Relaxed crystal structures

Y2MnAl3 (R-3m), relaxed in PBEsol:
{"group": "R-3m", "cell": {"a": 5.518, "c": 13.08}, "sites": [["Y", "6c", 0, 0, 0.3737], ["Mn", "3a", 0, 0, 0], ["Al", "9d", 0.5, 0, 0.5]]}

Y3FeAl3Si2 (P-62m), relaxed in PBEsol:
{"group": "P-62m", "cell": {"a": 6.805, "c": 4.143}, "sites": [["Y", "3f", 0.4097, 0, 0], ["Fe", "1a", 0, 0, 0], ["Al", "3g", 0.7712, 0, 0.5], ["Si", "2d", "1/3", "2/3", 0.5]]}

GdYAl (Pnma), relaxed in r2SCAN:
{"group": "Pnma", "cell": {"a": 6.532, "b": 5.219, "c": 9.493}, "sites": [["Gd", "4c", 0.0196, 0.25, 0.2095], ["Y", "4c", 0.1971, 0.25, 0.5757], ["Al", "4c", 0.2165, 0.25, 0.8994]]}

TbYAl (Pnma), no spin, relaxed in r2SCAN:
{"group": "Pnma", "cell": {"a": 6.563, "b": 5.114, "c": 9.52}, "sites": [["Tb", "4c", 0.0287, 0.25, 0.2074], ["Y", "4c", 0.1878, 0.25, 0.573], ["Al", "4c", 0.2094, 0.25, 0.8956]]}

Y2Al (Pnma), no spin, relaxed in r2SCAN:
{"group": "Pnma", "cell": {"a": 6.618, "b": 5.105, "c": 9.497}, "sites": [["Y", "4c", 0.0281, 0.25, 0.207], ["Y", "4c", 0.1874, 0.25, 0.5722], ["Al", "4c", 0.2107, 0.25, 0.8947]]}

Y2Fe3Al (R-3m), relaxed in r2SCAN:
{"group": "R-3m", "cell": {"a": 5.3, "c": 12.952}, "sites": [["Y", "6c", 0, 0, 0.3765], ["Fe", "9d", 0.5, 0, 0.5], ["Al", "3a", 0, 0, 0]]}
